Relaxed point defects in Mo5O2S8 (Cmcm)

Each is one defect in a periodic cell, named by the atoms that it adds and removes. Nearby atoms may have rearranged, and its site needn't be the most stable one. Unless it was free, the lattice is the bulk crystal's, which may come from another functional.

Mo in place of one S atom (Mo31O12S47, charge +2), relaxed in r2SCAN+rVV10:
90
Lattice="7.7415 8.0358 0 7.7415 -8.0358 0 0 0 -12.3538" pbc="T T T"
S 6.202 -3.639 -10.783
S 9.201 -3.647 -10.802
S 4.689 -0.964 -10.754
S 3.031 1.666 -10.807
S 6.24 1.675 -10.757
S 12.425 1.666 -10.758
S 4.732 4.361 -10.799
S 10.766 4.38 -10.768
S 10.77 -1.022 -10.742
S 13.961 -0.991 -10.737
S 1.489 -0.929 -10.74
S 9.239 1.684 -10.747
O 7.724 -6.365 -10.379
O 7.763 -1.002 -10.356
O 7.756 4.39 -10.371
Mo 10.83 -4.586 -9.31
Mo 7.704 -4.688 -9.239
Mo 4.627 -4.546 -9.208
Mo 9.189 -1.866 -9.165
Mo 12.361 -1.909 -9.178
Mo 3.084 -1.844 -9.194
Mo 6.294 -1.834 -9.196
Mo 7.74 0.674 -9.172
Mo 10.827 0.789 -9.178
Mo 14.032 0.83 -9.185
Mo 1.47 0.898 -9.171
Mo 4.61 0.865 -9.194
Mo 6.318 3.51 -9.216
Mo 9.185 3.526 -9.193
Mo 7.747 6.066 -9.18
O 7.739 -6.34 -8.01
O 7.748 -1.016 -8.001
O 7.747 4.372 -8.015
S 9.235 -3.878 -7.611
S 6.22 -3.656 -7.649
S 10.777 -1.022 -7.616
S 13.966 -0.999 -7.626
S 1.532 -0.91 -7.617
S 4.667 -0.943 -7.642
S 6.2 1.709 -7.629
S 9.234 1.702 -7.622
S 12.432 1.692 -7.634
S 4.686 4.212 -7.616
S 10.78 4.379 -7.637
Mo 3.103 2.472 -6.953
S 1.535 1.002 -4.776
S 4.676 0.999 -4.755
S 4.698 -4.388 -4.705
S 10.811 -4.391 -4.704
S 3.052 -1.718 -4.731
S 6.241 -1.72 -4.718
S 9.245 -1.711 -4.708
S 12.446 -1.692 -4.699
S 10.788 0.974 -4.693
S 13.976 0.961 -4.71
S 9.255 3.631 -4.704
S 6.263 3.656 -4.714
O 7.738 -4.379 -4.345
O 7.748 0.97 -4.332
O 7.747 6.325 -4.342
Mo 7.749 -6.059 -3.173
Mo 6.299 -3.538 -3.15
Mo 9.175 -3.539 -3.157
Mo 1.454 -0.856 -3.186
Mo 4.639 -0.818 -3.17
Mo 6.305 1.825 -3.168
Mo 14.057 -0.857 -3.146
Mo 10.84 -0.827 -3.132
Mo 7.737 -0.711 -3.148
Mo 9.184 1.816 -3.135
Mo 3.104 1.855 -3.134
Mo 12.392 1.855 -3.132
Mo 4.671 4.537 -3.143
Mo 10.843 4.535 -3.143
Mo 7.756 4.648 -3.147
O 7.745 -4.392 -1.977
O 7.73 0.969 -1.97
O 7.768 6.336 -1.979
S 4.704 -4.372 -1.568
S 10.79 -4.373 -1.58
S 3.04 -1.684 -1.591
S 6.225 -1.711 -1.589
S 9.236 -1.724 -1.578
S 12.459 -1.697 -1.569
S 1.503 0.957 -1.605
S 4.71 0.978 -1.589
S 10.785 0.977 -1.56
S 14.001 0.969 -1.583
S 6.253 3.633 -1.582
S 9.252 3.645 -1.571

Mo in place of one S atom (Mo31O12S47, charge -2), loosely relaxed in r2SCAN+rVV10:
90
Lattice="7.7415 8.0358 0 7.7415 -8.0358 0 0 0 -12.3538" pbc="T T T"
S 6.177 -3.57 -10.764
S 9.179 -3.548 -10.766
S 1.474 -0.877 -10.793
S 4.657 -0.905 -10.768
S 10.74 -0.906 -10.764
S 13.895 -0.885 -10.782
S 2.988 1.77 -10.782
S 6.176 1.778 -10.797
S 12.38 1.768 -10.782
S 10.73 4.439 -10.759
S 4.603 4.47 -10.808
S 9.158 1.782 -10.716
O 7.678 -6.249 -10.388
O 7.679 -0.888 -10.374
O 7.735 4.472 -10.434
Mo 6.256 3.61 -9.303
Mo 7.695 6.169 -9.252
Mo 7.682 -4.572 -9.202
Mo 4.591 -4.476 -9.2
Mo 10.772 -4.482 -9.21
Mo 3.05 -1.785 -9.204
Mo 12.326 -1.808 -9.199
Mo 6.249 -1.74 -9.2
Mo 9.122 -1.723 -9.195
Mo 7.615 0.829 -9.17
Mo 1.383 0.933 -9.214
Mo 4.602 0.919 -9.208
Mo 10.779 0.899 -9.243
Mo 13.974 0.933 -9.205
Mo 9.11 3.602 -9.171
O 7.679 4.544 -8.076
O 7.681 -6.252 -8.018
O 7.662 -0.879 -8.009
S 1.445 -0.89 -7.657
S 13.927 -0.901 -7.662
S 6.181 -3.572 -7.642
S 9.19 -3.564 -7.645
S 4.68 -0.86 -7.634
S 10.71 -0.865 -7.633
S 3.012 1.759 -7.641
S 12.342 1.767 -7.632
S 4.714 4.27 -7.615
S 10.736 4.437 -7.629
S 8.504 1.988 -7.343
Mo 6.179 2.285 -7.13
S 4.791 0.906 -4.776
S 6.313 3.486 -4.76
S 4.77 -4.47 -4.687
S 10.844 -4.47 -4.725
S 3.115 -1.794 -4.703
S 6.313 -1.813 -4.694
S 9.315 -1.803 -4.696
S 12.504 -1.781 -4.718
S 1.567 0.862 -4.708
S 10.853 0.896 -4.692
S 14.046 0.877 -4.701
S 9.344 3.55 -4.69
O 7.809 -4.479 -4.318
O 7.824 0.859 -4.311
O 7.819 6.234 -4.335
Mo 3.181 1.764 -3.16
Mo 4.713 4.439 -3.168
Mo 7.819 4.543 -3.166
Mo 7.815 -6.163 -3.137
Mo 6.371 -3.634 -3.121
Mo 9.253 -3.634 -3.141
Mo 1.516 -0.954 -3.139
Mo 14.114 -0.958 -3.147
Mo 4.714 -0.9 -3.135
Mo 10.909 -0.912 -3.13
Mo 7.815 -0.816 -3.123
Mo 6.37 1.706 -3.139
Mo 9.255 1.727 -3.122
Mo 12.459 1.766 -3.118
Mo 10.912 4.448 -3.117
O 7.82 -4.486 -1.951
O 7.811 6.219 -1.969
O 7.812 0.868 -1.947
S 10.869 -4.475 -1.585
S 3.116 -1.779 -1.557
S 6.298 -1.805 -1.557
S 9.323 -1.82 -1.56
S 12.518 -1.806 -1.579
S 1.586 0.872 -1.576
S 4.766 0.896 -1.568
S 14.061 0.859 -1.564
S 6.305 3.546 -1.6
S 9.302 3.558 -1.564
S 4.771 -4.468 -1.545
S 10.853 0.886 -1.548

Mo in place of one S atom (Mo31O12S47, charge -4), loosely relaxed in r2SCAN+rVV10:
90
Lattice="7.7415 8.0358 0 7.7415 -8.0358 0 0 0 -12.3538" pbc="T T T"
S 10.791 -0.977 -10.761
S 9.243 1.74 -10.774
S 12.47 1.721 -10.771
S 10.791 4.428 -10.767
S 6.257 -3.603 -10.749
S 9.273 -3.648 -10.699
S 1.53 -0.868 -10.685
S 4.69 -0.911 -10.714
S 14.01 -0.933 -10.745
S 6.203 1.745 -10.718
S 4.685 4.374 -10.711
S 3.036 1.73 -10.598
O 7.738 -0.946 -10.37
O 7.754 4.429 -10.371
O 7.793 -6.283 -10.303
Mo 4.65 -4.51 -9.204
Mo 3.109 -1.832 -9.158
Mo 6.297 -1.787 -9.18
Mo 9.182 -1.799 -9.188
Mo 12.411 -1.833 -9.189
Mo 7.746 0.74 -9.199
Mo 10.847 0.842 -9.215
Mo 14.066 0.894 -9.177
Mo 6.322 3.569 -9.167
Mo 9.194 3.567 -9.203
Mo 7.772 6.105 -9.181
Mo 7.737 -4.609 -9.147
Mo 10.844 -4.524 -9.074
Mo 4.633 0.866 -9.085
Mo 1.481 0.906 -9.032
O 7.741 -0.938 -7.996
O 7.781 4.416 -7.988
O 7.721 -6.275 -7.932
S 6.212 -3.607 -7.609
S 9.228 -3.639 -7.571
S 10.795 -0.954 -7.636
S 1.552 -0.947 -7.558
S 4.683 -0.946 -7.58
S 14.005 -0.937 -7.616
S 9.256 1.739 -7.646
S 12.436 1.724 -7.64
S 6.257 1.762 -7.596
S 4.734 4.388 -7.588
S 10.795 4.38 -7.626
Mo 3.067 1.796 -6.379
S 10.787 -4.345 -4.989
S 1.417 0.888 -5.033
S 4.735 0.915 -5.01
S 3.041 -1.759 -4.754
S 6.26 3.621 -4.759
S 4.678 -4.421 -4.7
S 6.223 -1.756 -4.718
S 9.23 -1.718 -4.739
S 12.437 -1.723 -4.721
S 10.775 0.945 -4.701
S 13.942 0.931 -4.725
S 9.242 3.597 -4.706
O 7.69 -4.402 -4.397
O 7.745 0.942 -4.351
O 7.736 6.28 -4.356
Mo 3.082 1.812 -3.401
Mo 7.733 -6.078 -3.204
Mo 6.281 -3.566 -3.152
Mo 9.149 -3.589 -3.221
Mo 1.477 -0.904 -3.196
Mo 4.596 -0.864 -3.176
Mo 10.828 -0.862 -3.153
Mo 14.048 -0.892 -3.164
Mo 7.721 -0.742 -3.16
Mo 6.274 1.829 -3.19
Mo 4.678 4.482 -3.183
Mo 7.74 4.61 -3.153
Mo 9.167 1.778 -3.138
Mo 12.373 1.818 -3.128
Mo 10.826 4.498 -3.138
O 7.738 -4.42 -2.001
O 7.705 0.932 -1.979
O 7.746 6.299 -1.987
S 10.773 -4.485 -1.73
S 1.56 0.966 -1.729
S 4.609 0.996 -1.713
S 4.693 -4.408 -1.564
S 9.23 -1.797 -1.616
S 12.441 -1.756 -1.598
S 3.022 -1.722 -1.586
S 6.206 -1.727 -1.596
S 10.769 0.926 -1.562
S 14.015 0.935 -1.602
S 6.23 3.598 -1.598
S 9.231 3.604 -1.572

Mo in place of one S atom (Mo31O12S47, charge +1, atomic moments summing to 0.9 μB), loosely relaxed in r2SCAN+rVV10:
90
Lattice="7.7415 8.0358 0 7.7415 -8.0358 0 0 0 -12.3538" pbc="T T T"
S 6.204 -3.63 -10.784
S 9.194 -3.644 -10.824
S 10.774 -1.012 -10.773
S 13.965 -0.987 -10.752
S 3.032 1.676 -10.798
S 6.235 1.691 -10.764
S 9.24 1.697 -10.769
S 12.432 1.678 -10.774
S 4.737 4.365 -10.822
S 10.769 4.391 -10.776
S 4.686 -0.953 -10.748
S 1.494 -0.925 -10.74
O 7.73 -6.348 -10.383
O 7.76 -0.993 -10.374
O 7.753 4.396 -10.383
Mo 10.828 -4.554 -9.327
Mo 7.705 -4.679 -9.237
Mo 4.626 -4.542 -9.215
Mo 9.196 -1.858 -9.194
Mo 12.355 -1.902 -9.2
Mo 3.084 -1.843 -9.191
Mo 6.298 -1.821 -9.198
Mo 7.746 0.684 -9.195
Mo 10.83 0.796 -9.201
Mo 14.034 0.837 -9.197
Mo 1.471 0.902 -9.167
Mo 4.609 0.873 -9.183
Mo 6.323 3.509 -9.217
Mo 9.183 3.533 -9.205
Mo 7.743 6.075 -9.186
O 7.733 -6.329 -8.011
O 7.757 -1.004 -8.013
O 7.747 4.378 -8.018
S 6.221 -3.648 -7.653
S 9.244 -3.824 -7.627
S 10.778 -1.008 -7.63
S 13.957 -0.995 -7.634
S 1.525 -0.911 -7.614
S 4.669 -0.939 -7.635
S 6.23 1.708 -7.633
S 9.241 1.704 -7.636
S 12.43 1.692 -7.643
S 4.669 4.23 -7.633
S 10.778 4.377 -7.638
Mo 3.08 2.39 -6.974
S 1.531 0.992 -4.763
S 4.7 -4.392 -4.697
S 10.801 -4.408 -4.703
S 3.052 -1.723 -4.719
S 6.244 -1.726 -4.708
S 9.244 -1.717 -4.701
S 12.443 -1.7 -4.695
S 4.681 0.994 -4.747
S 10.788 0.971 -4.688
S 13.976 0.957 -4.704
S 6.259 3.648 -4.709
S 9.254 3.628 -4.696
O 7.738 -4.388 -4.336
O 7.749 0.964 -4.323
O 7.746 6.319 -4.333
Mo 7.75 -6.07 -3.16
Mo 1.451 -0.862 -3.173
Mo 4.641 -0.822 -3.159
Mo 6.304 1.818 -3.157
Mo 6.301 -3.544 -3.138
Mo 9.175 -3.547 -3.148
Mo 14.054 -0.862 -3.138
Mo 10.839 -0.832 -3.125
Mo 7.739 -0.717 -3.137
Mo 3.102 1.846 -3.124
Mo 9.185 1.812 -3.126
Mo 12.392 1.849 -3.123
Mo 4.666 4.527 -3.139
Mo 10.844 4.53 -3.133
Mo 7.754 4.641 -3.139
O 7.746 -4.401 -1.964
O 7.732 0.964 -1.959
O 7.765 6.327 -1.968
S 4.705 -4.38 -1.558
S 10.789 -4.381 -1.571
S 3.041 -1.691 -1.58
S 6.227 -1.717 -1.576
S 9.237 -1.731 -1.569
S 12.456 -1.706 -1.563
S 1.503 0.948 -1.589
S 4.71 0.972 -1.577
S 10.785 0.97 -1.553
S 13.999 0.96 -1.571
S 6.251 3.629 -1.573
S 9.251 3.639 -1.562

Mo in place of one S atom (Mo31O12S47, charge -1, atomic moments summing to 2.6 μB), loosely relaxed in r2SCAN+rVV10:
90
Lattice="7.7415 8.0358 0 7.7415 -8.0358 0 0 0 -12.3538" pbc="T T T"
S 6.151 -3.575 -10.767
S 9.157 -3.55 -10.775
S 1.446 -0.861 -10.775
S 4.635 -0.889 -10.785
S 13.892 -0.863 -10.764
S 2.964 1.793 -10.788
S 6.16 1.816 -10.822
S 9.179 1.819 -10.768
S 4.588 4.489 -10.811
S 10.723 4.473 -10.764
S 10.699 -0.871 -10.749
S 12.334 1.77 -10.74
O 7.656 -6.242 -10.378
O 7.649 -0.911 -10.411
O 7.724 4.51 -10.425
Mo 7.631 0.814 -9.262
Mo 6.238 3.642 -9.297
Mo 7.662 -4.562 -9.202
Mo 4.564 -4.454 -9.189
Mo 10.761 -4.451 -9.219
Mo 3.036 -1.755 -9.204
Mo 12.305 -1.777 -9.203
Mo 6.224 -1.736 -9.216
Mo 9.092 -1.726 -9.207
Mo 1.374 0.949 -9.206
Mo 4.603 0.937 -9.237
Mo 10.723 0.916 -9.169
Mo 13.96 0.947 -9.186
Mo 9.104 3.642 -9.202
Mo 7.675 6.172 -9.221
O 7.671 -6.237 -8.011
O 7.638 -0.86 -8.041
O 7.647 4.485 -8.047
S 3.028 1.792 -7.652
S 4.686 4.357 -7.66
S 6.164 -3.553 -7.641
S 9.171 -3.556 -7.647
S 1.436 -0.869 -7.642
S 10.693 -0.903 -7.624
S 13.905 -0.888 -7.642
S 4.683 -0.825 -7.645
S 8.903 1.842 -7.574
S 12.344 1.785 -7.614
S 10.712 4.478 -7.631
Mo 6.285 2.011 -7.116
S 4.776 -4.477 -4.686
S 10.848 -4.474 -4.714
S 3.119 -1.8 -4.699
S 6.319 -1.82 -4.692
S 9.32 -1.813 -4.689
S 12.512 -1.792 -4.706
S 1.573 0.862 -4.698
S 4.799 0.887 -4.721
S 10.86 0.882 -4.689
S 14.051 0.869 -4.693
S 6.328 3.492 -4.745
S 9.343 3.536 -4.692
O 7.812 -4.492 -4.311
O 7.826 0.859 -4.314
O 7.82 6.226 -4.326
Mo 4.721 4.431 -3.154
Mo 7.823 4.539 -3.157
Mo 7.817 -6.173 -3.127
Mo 6.377 -3.639 -3.121
Mo 9.256 -3.64 -3.133
Mo 1.518 -0.961 -3.134
Mo 14.119 -0.963 -3.137
Mo 4.724 -0.918 -3.134
Mo 10.913 -0.92 -3.124
Mo 7.819 -0.82 -3.121
Mo 6.384 1.71 -3.123
Mo 9.263 1.717 -3.122
Mo 3.176 1.763 -3.146
Mo 12.462 1.759 -3.117
Mo 10.917 4.442 -3.12
O 7.818 6.213 -1.962
O 7.821 -4.493 -1.945
O 7.821 0.863 -1.943
S 10.869 -4.477 -1.574
S 3.119 -1.789 -1.557
S 6.308 -1.813 -1.553
S 9.325 -1.825 -1.557
S 12.522 -1.811 -1.57
S 1.588 0.863 -1.57
S 4.77 0.884 -1.566
S 14.058 0.854 -1.556
S 6.316 3.547 -1.584
S 9.313 3.549 -1.565
S 4.774 -4.475 -1.545
S 10.858 0.878 -1.546

Mo in place of one S atom (Mo31O12S47, charge -3, atomic moments summing to 0.9 μB), relaxed in r2SCAN+rVV10:
90
Lattice="7.7415 8.0358 0 7.7415 -8.0358 0 0 0 -12.3538" pbc="T T T"
S 10.79 -0.973 -10.756
S 9.241 1.742 -10.768
S 12.467 1.723 -10.765
S 10.789 4.431 -10.762
S 6.254 -3.597 -10.745
S 9.272 -3.643 -10.697
S 1.525 -0.868 -10.684
S 4.69 -0.91 -10.714
S 14.005 -0.933 -10.737
S 6.205 1.75 -10.718
S 4.681 4.379 -10.708
S 3.033 1.734 -10.605
O 7.736 -0.942 -10.365
O 7.753 4.435 -10.364
O 7.789 -6.282 -10.302
Mo 4.648 -4.506 -9.201
Mo 3.107 -1.826 -9.156
Mo 6.296 -1.78 -9.175
Mo 9.181 -1.795 -9.182
Mo 12.404 -1.83 -9.181
Mo 7.743 0.743 -9.192
Mo 10.844 0.845 -9.209
Mo 14.064 0.896 -9.173
Mo 6.32 3.574 -9.166
Mo 9.192 3.57 -9.198
Mo 7.768 6.11 -9.171
Mo 7.736 -4.605 -9.147
Mo 10.841 -4.525 -9.072
Mo 4.632 0.871 -9.093
Mo 1.477 0.913 -9.039
O 7.742 -0.934 -7.991
O 7.778 4.421 -7.985
O 7.722 -6.27 -7.932
S 6.211 -3.602 -7.609
S 9.227 -3.634 -7.571
S 1.551 -0.933 -7.557
S 4.677 -0.933 -7.578
S 10.791 -0.95 -7.63
S 14 -0.933 -7.61
S 9.254 1.742 -7.641
S 12.435 1.728 -7.636
S 6.251 1.77 -7.596
S 4.729 4.389 -7.586
S 10.792 4.386 -7.626
Mo 3.087 1.754 -6.442
S 10.777 -4.38 -4.98
S 1.425 0.904 -4.981
S 4.769 0.894 -4.942
S 3.043 -1.765 -4.761
S 6.264 3.618 -4.755
S 4.678 -4.425 -4.705
S 6.244 -1.769 -4.731
S 9.237 -1.725 -4.741
S 12.429 -1.726 -4.728
S 10.778 0.943 -4.702
S 13.938 0.928 -4.726
S 9.245 3.595 -4.712
O 7.689 -4.41 -4.393
O 7.757 0.935 -4.353
O 7.723 6.276 -4.372
Mo 3.087 1.8 -3.377
Mo 7.728 -6.084 -3.2
Mo 6.283 -3.57 -3.156
Mo 9.153 -3.595 -3.22
Mo 1.451 -0.893 -3.232
Mo 4.623 -0.856 -3.209
Mo 10.829 -0.866 -3.154
Mo 14.038 -0.895 -3.169
Mo 7.729 -0.746 -3.161
Mo 6.288 1.814 -3.189
Mo 4.665 4.478 -3.195
Mo 7.743 4.611 -3.16
Mo 9.174 1.778 -3.14
Mo 12.372 1.818 -3.129
Mo 10.829 4.501 -3.147
O 7.737 -4.422 -2.001
O 7.712 0.933 -1.98
O 7.753 6.304 -2.001
S 10.774 -4.489 -1.722
S 1.549 0.953 -1.723
S 4.625 0.984 -1.705
S 4.69 -4.404 -1.568
S 9.232 -1.801 -1.614
S 12.439 -1.765 -1.601
S 3.022 -1.704 -1.618
S 6.205 -1.728 -1.604
S 10.771 0.925 -1.562
S 14.007 0.93 -1.6
S 6.23 3.6 -1.607
S 9.236 3.609 -1.577

One Mo vacancy (Mo59O24S96, charge -4), loosely relaxed in r2SCAN+rVV10:
179
Lattice="-15.483 0 0 0 -16.0716 0 -7.7415 -8.0358 12.3538" pbc="T T T"
S -10.805 -17.009 1.53
S -4.679 -17.003 1.523
S -1.435 -16.952 1.55
S -9.222 -14.307 1.523
S -6.237 -14.299 1.52
S -3.087 -14.302 1.512
S -13.978 -11.695 1.533
S -10.753 -11.656 1.523
S -4.713 -11.627 1.51
S -1.539 -11.597 1.516
S -12.437 -9.022 1.522
S -9.226 -8.961 1.518
S -3.053 -8.96 1.516
S -6.232 -8.935 1.518
S -13.967 -6.336 1.515
S -10.771 -6.337 1.518
S -4.689 -6.276 1.519
S -1.493 -6.299 1.519
S -12.415 -3.691 1.517
S -9.24 -3.603 1.524
S -6.227 -3.587 1.526
S -3.012 -3.6 1.525
S -13.968 -1.036 1.548
S -12.391 -14.326 1.551
O -7.736 -16.99 1.904
O -15.67 -14.201 1.905
O -7.722 -11.621 1.898
O -15.481 -8.986 1.903
O -7.732 -6.276 1.902
O -15.456 -3.678 1.907
Mo -15.42 -18.051 3.088
Mo -12.388 -17.97 3.086
Mo -3.064 -17.867 3.087
Mo -9.183 -17.847 3.087
Mo -6.293 -17.835 3.087
Mo -7.727 -15.304 3.086
Mo -10.82 -15.189 3.087
Mo -4.659 -15.195 3.087
Mo -16.938 -15.063 3.087
Mo -15.556 -12.649 3.088
Mo -12.346 -12.553 3.088
Mo -9.156 -12.483 3.087
Mo -6.293 -12.471 3.087
Mo -3.134 -12.497 3.088
Mo -14.044 -9.853 3.088
Mo -10.808 -9.858 3.087
Mo -7.725 -9.949 3.087
Mo -16.941 -9.797 3.088
Mo -4.652 -9.832 3.087
Mo -15.475 -7.311 3.088
Mo -12.378 -7.219 3.087
Mo -3.096 -7.166 3.088
Mo -9.163 -7.146 3.087
Mo -6.291 -7.117 3.087
Mo -7.733 -4.595 3.087
Mo -16.903 -4.486 3.088
Mo -14.022 -4.531 3.088
Mo -10.817 -4.547 3.088
Mo -4.627 -4.479 3.087
O -7.737 -16.989 4.269
O -15.67 -14.2 4.269
O -7.723 -11.621 4.276
O -15.482 -8.986 4.273
O -7.732 -6.275 4.272
O -15.456 -3.678 4.269
S -13.969 -17.105 4.624
S -16.919 -16.952 4.625
S -10.806 -17.01 4.643
S -12.394 -14.327 4.622
S -13.978 -11.695 4.642
S -6.228 -3.587 4.648
S -3.013 -3.6 4.65
S -4.679 -17.002 4.651
S -9.222 -14.307 4.651
S -6.238 -14.299 4.654
S -3.088 -14.303 4.662
S -10.753 -11.656 4.651
S -17.022 -11.597 4.659
S -4.714 -11.626 4.664
S -12.436 -9.021 4.653
S -9.226 -8.961 4.656
S -3.054 -8.96 4.658
S -6.233 -8.935 4.655
S -16.976 -6.299 4.657
S -13.966 -6.336 4.661
S -10.772 -6.337 4.656
S -4.69 -6.276 4.655
S -12.415 -3.69 4.658
S -9.24 -3.602 4.651
S -20.177 -20.453 7.7
S -16.983 -20.471 7.698
S -13.976 -20.47 7.689
S -10.775 -20.451 7.693
S -18.52 -17.773 7.691
S -12.438 -17.772 7.677
S -9.238 -17.792 7.692
S -6.233 -17.793 7.696
S -20.177 -15.092 7.693
S -16.982 -15.111 7.686
S -13.972 -15.112 7.678
S -10.779 -15.089 7.676
S -18.521 -12.411 7.694
S -12.432 -12.415 7.68
S -9.238 -12.431 7.693
S -6.233 -12.431 7.7
S -16.983 -9.752 7.699
S -13.974 -9.754 7.693
S -20.178 -9.734 7.704
S -10.776 -9.733 7.695
S -18.522 -7.057 7.703
S -12.434 -7.057 7.695
S -9.234 -7.075 7.703
S -6.231 -7.076 7.708
O -7.733 -20.468 8.085
O -15.479 -17.788 8.075
O -7.734 -15.109 8.078
O -15.477 -12.427 8.076
O -7.734 -9.749 8.086
O -15.48 -7.072 8.082
Mo -18.574 -19.573 9.266
Mo -12.382 -19.572 9.256
Mo -9.176 -19.614 9.264
Mo -6.293 -19.614 9.269
Mo -15.477 -19.469 9.259
Mo -20.123 -16.895 9.263
Mo -16.918 -16.934 9.257
Mo -14.036 -16.935 9.251
Mo -10.834 -16.893 9.255
Mo -7.736 -16.792 9.261
Mo -9.179 -14.257 9.257
Mo -6.296 -14.256 9.264
Mo -18.572 -14.216 9.261
Mo -12.38 -14.216 9.251
Mo -15.475 -14.113 9.252
Mo -16.917 -11.577 9.263
Mo -14.034 -11.579 9.258
Mo -20.123 -11.536 9.271
Mo -10.833 -11.538 9.261
Mo -7.736 -11.433 9.267
Mo -18.575 -8.858 9.272
Mo -12.381 -8.859 9.264
Mo -9.176 -8.898 9.269
Mo -6.294 -8.899 9.276
Mo -15.477 -8.755 9.265
Mo -20.121 -6.18 9.276
Mo -16.92 -6.221 9.269
Mo -14.037 -6.22 9.263
Mo -10.831 -6.181 9.265
Mo -7.734 -6.077 9.274
O -15.476 -17.784 10.44
O -7.739 -15.108 10.444
O -15.474 -12.432 10.441
O -15.476 -7.073 10.448
O -7.736 -20.462 10.451
O -7.738 -9.752 10.451
S -18.52 -23.126 10.849
S -20.174 -20.451 10.847
S -16.979 -20.467 10.834
S -13.974 -20.466 10.827
S -10.781 -20.448 10.833
S -21.716 -17.789 10.833
S -18.517 -17.769 10.832
S -12.437 -17.769 10.823
S -9.242 -17.788 10.829
S -20.176 -15.093 10.832
S -16.976 -15.111 10.824
S -13.973 -15.112 10.819
S -10.78 -15.093 10.825
S -21.718 -12.434 10.837
S -18.516 -12.415 10.834
S -12.436 -12.418 10.828
S -9.242 -12.436 10.829
S -16.98 -9.756 10.835
S -13.974 -9.758 10.83
S -20.18 -9.736 10.85
S -10.778 -9.737 10.836
S -21.714 -7.076 10.848
S -12.436 -7.057 10.834
S -9.241 -7.075 10.84
